Relaxed surfaces of Hf7N8Ti2Ge2 (P-6m2)

Miller indices refer to the conventional cell with roughly a = 3.1 Å, c = 27.3 Å. A slab's termination, or an adsorbate's site, needn't be the most stable one. Unless it was free, the lattice is the bulk crystal's, which may come from another functional.

A (0001) slab (2 Ge, 7 Hf, 8 N and 2 Ti atoms), relaxed in RPBE:
19
Lattice="3.1819 0 0 -1.591 2.7556 0 0 0 40.234" pbc="T T F"
Ge 1.591 0.919 7.284
Ti 0 0 9.529
N 0 1.837 10.668
Hf 1.591 0.919 11.971
N 0 0 13.297
Hf 0 1.837 14.713
N 0 0 16.12
Hf 1.591 0.919 17.399
N 0 1.837 18.7
Hf 0 0 20.117
N 0 1.837 21.534
Hf 1.591 0.919 22.835
N 0 0 24.114
Hf 0 1.837 25.521
N 0 0 26.937
Hf 1.591 0.919 28.263
N 0 1.837 29.566
Ti 0 0 30.705
Ge 1.591 0.919 32.95

A (0001) slab with H added as an adsorbate (8 Ge, 1 H, 28 Hf, 32 N and 8 Ti atoms), relaxed in RPBE with the first 40 atoms held:
77
Lattice="6.3639 0 0 -3.1819 5.5113 0 0 0 40.234" pbc="T T F"
Ge 1.591 0.919 6.034
Ge 4.773 0.919 6.034
Ge 0 3.674 6.034
Ge 3.182 3.674 6.034
Ti 0 0 8.279
Ti 3.182 0 8.279
Ti -1.591 2.756 8.279
Ti 1.591 2.756 8.279
N 0 1.837 9.418
N 3.182 1.837 9.418
N -1.591 4.593 9.418
N 1.591 4.593 9.418
Hf 1.591 0.919 10.721
Hf 4.773 0.919 10.721
Hf 0 3.674 10.721
Hf 3.182 3.674 10.721
N 0 0 12.047
N 3.182 0 12.047
N -1.591 2.756 12.047
N 1.591 2.756 12.047
Hf 0 1.837 13.463
Hf 3.182 1.837 13.463
Hf -1.591 4.593 13.463
Hf 1.591 4.593 13.463
N 0 0 14.87
N 3.182 0 14.87
N -1.591 2.756 14.87
N 1.591 2.756 14.87
Hf 1.591 0.919 16.149
Hf 4.773 0.919 16.149
Hf 0 3.674 16.149
Hf 3.182 3.674 16.149
N 0 1.837 17.45
N 3.182 1.837 17.45
N -1.591 4.593 17.45
N 1.591 4.593 17.45
Hf 0 0 18.867
Hf 3.182 0 18.867
Hf -1.591 2.756 18.867
Hf 1.591 2.756 18.867
N 0 1.837 20.283
N 3.182 1.837 20.283
N -1.591 4.593 20.283
N 1.591 4.593 20.284
Hf 1.591 0.919 21.583
Hf 4.773 0.919 21.584
Hf 0 3.674 21.584
Hf 3.182 3.674 21.584
N 0 0 22.861
N 3.182 0 22.861
N -1.591 2.756 22.862
N 1.591 2.755 22.861
Hf 0 1.837 24.269
Hf 3.182 1.837 24.269
Hf -1.591 4.593 24.269
Hf 1.591 4.593 24.27
N 0 0 25.689
N 3.181 0 25.689
N -1.591 2.756 25.687
N 1.591 2.755 25.689
Hf 1.591 0.919 27.005
Hf 4.773 0.923 27.009
Hf -0.004 3.672 27.009
Hf 3.185 3.672 27.009
N -0.003 1.839 28.317
N 3.185 1.839 28.317
N -1.591 4.589 28.317
N 1.591 4.593 28.297
Ti 1.591 2.78 29.448
Ti 0.021 5.499 29.448
Ti 3.161 5.499 29.448
Ti -1.591 2.756 29.494
Ge 1.591 0.919 31.425
Ge 4.773 0.79 31.691
Ge 0.111 3.738 31.691
Ge 3.071 3.738 31.691
H 1.591 0.919 32.968

A (0001) slab with H added as an adsorbate (8 Ge, 1 H, 28 Hf, 32 N and 8 Ti atoms), relaxed in RPBE with the first 40 atoms held:
77
Lattice="6.3639 0 0 -3.1819 5.5113 0 0 0 40.234" pbc="T T F"
Ge 1.591 0.919 6.034
Ge 4.773 0.919 6.034
Ge 0 3.674 6.034
Ge 3.182 3.674 6.034
Ti 0 0 8.279
Ti 3.182 0 8.279
Ti -1.591 2.756 8.279
Ti 1.591 2.756 8.279
N 0 1.837 9.418
N 3.182 1.837 9.418
N -1.591 4.593 9.418
N 1.591 4.593 9.418
Hf 1.591 0.919 10.721
Hf 4.773 0.919 10.721
Hf 0 3.674 10.721
Hf 3.182 3.674 10.721
N 0 0 12.047
N 3.182 0 12.047
N -1.591 2.756 12.047
N 1.591 2.756 12.047
Hf 0 1.837 13.463
Hf 3.182 1.837 13.463
Hf -1.591 4.593 13.463
Hf 1.591 4.593 13.463
N 0 0 14.87
N 3.182 0 14.87
N -1.591 2.756 14.87
N 1.591 2.756 14.87
Hf 1.591 0.919 16.149
Hf 4.773 0.919 16.149
Hf 0 3.674 16.149
Hf 3.182 3.674 16.149
N 0 1.837 17.45
N 3.182 1.837 17.45
N -1.591 4.593 17.45
N 1.591 4.593 17.45
Hf 0 0 18.867
Hf 3.182 0 18.867
Hf -1.591 2.756 18.867
Hf 1.591 2.756 18.867
N 0 1.837 20.283
N 3.182 1.837 20.283
N -1.591 4.593 20.283
N 1.591 4.593 20.283
Hf 1.591 0.918 21.583
Hf 4.773 0.918 21.583
Hf 0 3.674 21.584
Hf 3.182 3.675 21.583
N 0 0 22.859
N 3.182 0 22.861
N -1.591 2.756 22.861
N 1.591 2.756 22.861
Hf 0 1.837 24.27
Hf 3.182 1.837 24.268
Hf -1.591 4.593 24.27
Hf 1.591 4.593 24.27
N 0 0 25.688
N -1.59 2.756 25.683
N 1.59 2.756 25.683
N 0 5.51 25.683
Hf 1.59 0.918 27.008
Hf 4.774 0.918 27.008
Hf 0 3.674 27.002
Hf 3.182 3.675 27.008
N 0 1.828 28.311
N 3.182 1.837 28.307
N -1.599 4.597 28.311
N 1.599 4.597 28.311
Ti -1.585 2.759 29.445
Ti 1.585 2.759 29.445
Ti 0 5.505 29.445
Ti 0 0 29.504
H 0 0 31.367
Ge 1.734 1.001 31.696
Ge 4.63 1.001 31.696
Ge 3.182 3.51 31.696
Ge 0 3.674 31.747

A (0001) slab (8 Ge, 28 Hf, 32 N and 8 Ti atoms), relaxed in RPBE with the first 40 atoms held:
76
Lattice="6.3639 0 0 -3.1819 5.5113 0 0 0 40.234" pbc="T T F"
Ge 1.591 0.919 6.034
Ge 4.773 0.919 6.034
Ge 0 3.674 6.034
Ge 3.182 3.674 6.034
Ti 0 0 8.279
Ti 3.182 0 8.279
Ti -1.591 2.756 8.279
Ti 1.591 2.756 8.279
N 0 1.837 9.418
N 3.182 1.837 9.418
N -1.591 4.593 9.418
N 1.591 4.593 9.418
Hf 1.591 0.919 10.721
Hf 4.773 0.919 10.721
Hf 0 3.674 10.721
Hf 3.182 3.674 10.721
N 0 0 12.047
N 3.182 0 12.047
N -1.591 2.756 12.047
N 1.591 2.756 12.047
Hf 0 1.837 13.463
Hf 3.182 1.837 13.463
Hf -1.591 4.593 13.463
Hf 1.591 4.593 13.463
N 0 0 14.87
N 3.182 0 14.87
N -1.591 2.756 14.87
N 1.591 2.756 14.87
Hf 1.591 0.919 16.149
Hf 4.773 0.919 16.149
Hf 0 3.674 16.149
Hf 3.182 3.674 16.149
N 0 1.837 17.45
N 3.182 1.837 17.45
N -1.591 4.593 17.45
N 1.591 4.593 17.45
Hf 0 0 18.867
Hf 3.182 0 18.867
Hf -1.591 2.756 18.867
Hf 1.591 2.756 18.867
N 0.001 1.837 20.283
N 3.181 1.837 20.283
N -1.591 4.593 20.283
N 1.591 4.593 20.282
Hf 1.591 0.919 21.585
Hf 4.773 0.918 21.583
Hf 0 3.674 21.583
Hf 3.182 3.674 21.583
N 0 0 22.861
N 3.182 0 22.861
N -1.591 2.756 22.861
N 1.591 2.756 22.861
Hf 0 1.837 24.269
Hf 3.182 1.837 24.269
Hf -1.591 4.593 24.269
Hf 1.591 4.593 24.267
N 3.183 0 25.682
N 6.363 0 25.682
N -1.591 2.756 25.684
N 1.591 2.756 25.682
Hf 1.591 0.919 26.999
Hf 4.773 0.922 27.009
Hf -0.003 3.672 27.009
Hf 3.185 3.672 27.009
N -0.01 1.843 28.317
N 3.192 1.843 28.317
N -1.591 4.581 28.317
N 1.591 4.593 28.294
Ti 0.006 0.003 29.431
Ti 3.176 0.003 29.431
Ti 1.591 2.749 29.431
Ti -1.591 2.756 29.522
Ge 4.773 0.733 31.663
Ge 1.591 0.919 31.72
Ge 0.161 3.767 31.663
Ge 3.021 3.767 31.663

A (0001) slab with OH added as an adsorbate (8 Ge, 1 H, 28 Hf, 32 N, 1 O and 8 Ti atoms), relaxed in RPBE with the first 40 atoms held:
78
Lattice="6.3639 0 0 -3.1819 5.5113 0 0 0 40.234" pbc="T T F"
Ge 1.591 0.919 6.034
Ge 4.773 0.919 6.034
Ge 0 3.674 6.034
Ge 3.182 3.674 6.034
Ti 0 0 8.279
Ti 3.182 0 8.279
Ti -1.591 2.756 8.279
Ti 1.591 2.756 8.279
N 0 1.837 9.418
N 3.182 1.837 9.418
N -1.591 4.593 9.418
N 1.591 4.593 9.418
Hf 1.591 0.919 10.721
Hf 4.773 0.919 10.721
Hf 0 3.674 10.721
Hf 3.182 3.674 10.721
N 0 0 12.047
N 3.182 0 12.047
N -1.591 2.756 12.047
N 1.591 2.756 12.047
Hf 0 1.837 13.463
Hf 3.182 1.837 13.463
Hf -1.591 4.593 13.463
Hf 1.591 4.593 13.463
N 0 0 14.87
N 3.182 0 14.87
N -1.591 2.756 14.87
N 1.591 2.756 14.87
Hf 1.591 0.919 16.149
Hf 4.773 0.919 16.149
Hf 0 3.674 16.149
Hf 3.182 3.674 16.149
N 0 1.837 17.45
N 3.182 1.837 17.45
N -1.591 4.593 17.45
N 1.591 4.593 17.45
Hf 0 0 18.867
Hf 3.182 0 18.867
Hf -1.591 2.756 18.867
Hf 1.591 2.756 18.867
N 0 1.836 20.283
N 3.181 1.836 20.283
N -1.591 4.593 20.283
N 1.591 4.592 20.283
Hf 1.591 0.918 21.583
Hf 4.773 0.918 21.584
Hf 0 3.673 21.583
Hf 3.182 3.673 21.583
N -1.591 2.755 22.862
N 1.591 2.754 22.86
N -3.182 5.51 22.86
N 0 5.51 22.86
Hf 0 1.836 24.269
Hf 3.182 1.836 24.269
Hf -1.591 4.592 24.268
Hf 1.591 4.592 24.269
N -1.591 2.755 25.686
N 1.591 2.755 25.688
N -3.181 5.51 25.687
N -0.001 5.51 25.687
Hf 1.591 0.92 27.004
Hf 4.773 0.922 27.004
Hf -0.004 3.67 27.01
Hf 3.186 3.67 27.01
N -0.001 1.839 28.319
N 3.182 1.839 28.319
N -1.591 4.586 28.316
N 1.591 4.592 28.288
Ti 0.025 5.494 29.44
Ti 3.157 5.495 29.439
Ti 4.771 2.74 29.506
Ti 1.59 2.792 29.47
Ge 1.607 0.941 31.427
Ge 4.784 0.733 31.691
Ge 0.078 3.764 31.675
Ge 3.105 3.777 31.682
O 1.601 1.061 33.237
H 1.719 0.173 33.625

A (0001) slab (8 Ge, 28 Hf, 32 N and 8 Ti atoms), relaxed in RPBE with the first 40 atoms held:
76
Lattice="6.3639 0 0 -3.1819 5.5113 0 0 0 40.234" pbc="T T F"
Ge 1.591 0.919 6.034
Ge 4.773 0.919 6.034
Ge 0 3.674 6.034
Ge 3.182 3.674 6.034
Ti 0 0 8.279
Ti 3.182 0 8.279
Ti -1.591 2.756 8.279
Ti 1.591 2.756 8.279
N 0 1.837 9.418
N 3.182 1.837 9.418
N -1.591 4.593 9.418
N 1.591 4.593 9.418
Hf 1.591 0.919 10.721
Hf 4.773 0.919 10.721
Hf 0 3.674 10.721
Hf 3.182 3.674 10.721
N 0 0 12.047
N 3.182 0 12.047
N -1.591 2.756 12.047
N 1.591 2.756 12.047
Hf 0 1.837 13.463
Hf 3.182 1.837 13.463
Hf -1.591 4.593 13.463
Hf 1.591 4.593 13.463
N 0 0 14.87
N 3.182 0 14.87
N -1.591 2.756 14.87
N 1.591 2.756 14.87
Hf 1.591 0.919 16.149
Hf 4.773 0.919 16.149
Hf 0 3.674 16.149
Hf 3.182 3.674 16.149
N 0 1.837 17.45
N 3.182 1.837 17.45
N -1.591 4.593 17.45
N 1.591 4.593 17.45
Hf 0 0 18.867
Hf 3.182 0 18.867
Hf -1.591 2.756 18.867
Hf 1.591 2.756 18.867
N 0 1.836 20.284
N 3.182 1.836 20.284
N -1.591 4.593 20.283
N 1.591 4.593 20.283
Hf 1.591 0.918 21.585
Hf 4.773 0.918 21.583
Hf 0 3.674 21.582
Hf 3.182 3.674 21.582
N 0 0 22.862
N -1.591 2.755 22.861
N 1.591 2.756 22.861
N 0 5.511 22.861
Hf 0 1.836 24.27
Hf 3.182 1.836 24.27
Hf -1.591 4.593 24.27
Hf 1.591 4.593 24.268
N -1.591 2.756 25.685
N 1.591 2.756 25.684
N -3.181 5.51 25.682
N -0.001 5.51 25.682
Hf 1.592 0.923 27
Hf 4.772 0.924 26.999
Hf -0.001 3.668 27.015
Hf 3.183 3.667 27.013
N -0.012 1.845 28.321
N 3.195 1.846 28.324
N -1.59 4.582 28.305
N 1.59 4.586 28.297
Ti 3.179 0.001 29.411
Ti -3.18 5.51 29.4
Ti 1.591 2.739 29.482
Ti -1.591 2.756 29.521
Ge 4.791 0.82 31.591
Ge 1.555 0.647 31.742
Ge 0.171 3.886 31.703
Ge 3.04 3.864 31.679

A (0001) slab with H added as an adsorbate (8 Ge, 1 H, 28 Hf, 32 N and 8 Ti atoms), relaxed in RPBE with the first 40 atoms held:
77
Lattice="6.3639 0 0 -3.1819 5.5113 0 0 0 40.234" pbc="T T F"
Ge 1.591 0.919 6.034
Ge 4.773 0.919 6.034
Ge 0 3.674 6.034
Ge 3.182 3.674 6.034
Ti 0 0 8.279
Ti 3.182 0 8.279
Ti -1.591 2.756 8.279
Ti 1.591 2.756 8.279
N 0 1.837 9.418
N 3.182 1.837 9.418
N -1.591 4.593 9.418
N 1.591 4.593 9.418
Hf 1.591 0.919 10.721
Hf 4.773 0.919 10.721
Hf 0 3.674 10.721
Hf 3.182 3.674 10.721
N 0 0 12.047
N 3.182 0 12.047
N -1.591 2.756 12.047
N 1.591 2.756 12.047
Hf 0 1.837 13.463
Hf 3.182 1.837 13.463
Hf -1.591 4.593 13.463
Hf 1.591 4.593 13.463
N 0 0 14.87
N 3.182 0 14.87
N -1.591 2.756 14.87
N 1.591 2.756 14.87
Hf 1.591 0.919 16.149
Hf 4.773 0.919 16.149
Hf 0 3.674 16.149
Hf 3.182 3.674 16.149
N 0 1.837 17.45
N 3.182 1.837 17.45
N -1.591 4.593 17.45
N 1.591 4.593 17.45
Hf 0 0 18.867
Hf 3.182 0 18.867
Hf -1.591 2.756 18.867
Hf 1.591 2.756 18.867
N 0 1.837 20.283
N 3.182 1.837 20.283
N -1.591 4.593 20.283
N 1.591 4.593 20.284
Hf 1.591 0.919 21.584
Hf 4.773 0.919 21.583
Hf 0 3.674 21.583
Hf 3.182 3.674 21.583
N 0 0 22.861
N 3.182 0 22.861
N -1.591 2.755 22.859
N 1.591 2.756 22.861
Hf 0 1.837 24.271
Hf 3.182 1.837 24.27
Hf -1.591 4.592 24.271
Hf 1.591 4.593 24.269
N 0.002 0.001 25.682
N 3.181 0 25.684
N -1.591 2.757 25.688
N 1.591 2.756 25.686
Hf 1.592 0.923 27.002
Hf 4.772 0.922 27
Hf 0.002 3.672 27.015
Hf 3.181 3.671 27.011
N -0.007 1.845 28.314
N 3.189 1.846 28.317
N -1.589 4.582 28.303
N 1.589 4.59 28.309
Ti 0.006 0.002 29.415
Ti 3.176 0.007 29.436
Ti 1.593 2.751 29.491
Ti 4.773 2.751 29.507
H 4.777 2.715 31.374
Ge 4.81 0.769 31.639
Ge 3.097 3.842 31.706
Ge 0.107 3.867 31.731
Ge 1.517 0.727 31.753
